Relaxed point defects in GaAs2In (I-42d)

Each is one defect in a periodic cell, named by the atoms that it adds and removes. Nearby atoms may have rearranged, and its site needn't be the most stable one. Unless it was free, the lattice is the bulk crystal's, which may come from another functional.

One Ga vacancy (As32Ga15In16), relaxed in r2SCAN+rVV10:
63
Lattice="-11.7522 0 0 0 -11.7522 0 17.6282 17.6282 11.6546" pbc="T T T"
Ga -11.752 -5.876 -0.001
Ga -5.876 -5.876 0
Ga -5.876 0 0.001
In -8.895 -8.895 0.06
In -2.857 -2.857 0.06
As -1.132 -1.308 1.334
As 1.132 1.308 1.334
As -1.313 -7.368 1.449
As 1.313 -4.384 1.449
As -7.226 -1.462 1.448
As -4.526 1.462 1.448
As -7.21 -7.364 1.451
As -4.542 -4.389 1.451
In -2.866 -0.055 2.849
In 2.866 0.055 2.849
In -2.935 -5.89 2.899
In 2.935 -5.862 2.899
Ga -5.891 -2.93 2.902
Ga -0.049 -2.881 2.869
Ga -5.861 2.93 2.902
Ga 0.049 2.881 2.869
As -1.471 -4.254 4.36
As 4.407 -4.256 4.378
As -4.401 -1.609 4.352
As 1.474 -1.621 4.355
As -1.474 1.621 4.355
As 4.401 1.609 4.352
As -4.407 4.256 4.378
As 1.471 4.254 4.36
Ga 8.801 -2.944 5.819
In 0 0 5.805
In 5.876 0 5.827
Ga 2.951 2.944 5.819
Ga 8.82 2.925 5.835
In 0 5.876 5.827
In 5.876 5.876 5.849
Ga 2.932 8.827 5.835
As 1.62 1.469 7.276
As 7.486 1.475 7.302
As 4.255 4.402 7.3
As 10.13 4.405 7.294
As 1.623 7.347 7.294
As 7.497 7.35 7.3
As 4.267 10.277 7.302
As 10.132 10.283 7.276
In 11.766 2.941 8.755
In 5.931 3.01 8.805
Ga 8.757 5.827 8.786
Ga 2.995 5.925 8.786
In 5.821 8.743 8.805
In 11.738 8.811 8.755
Ga 8.806 11.737 8.752
Ga 2.946 11.767 8.752
As 13.244 4.563 10.206
As 10.26 7.189 10.206
As 7.338 10.402 10.207
As 13.24 10.418 10.204
As 4.415 13.102 10.207
As 10.265 13.086 10.204
As 7.184 4.744 10.321
As 4.569 7.008 10.321
In 14.771 8.733 11.595
In 8.733 14.771 11.595
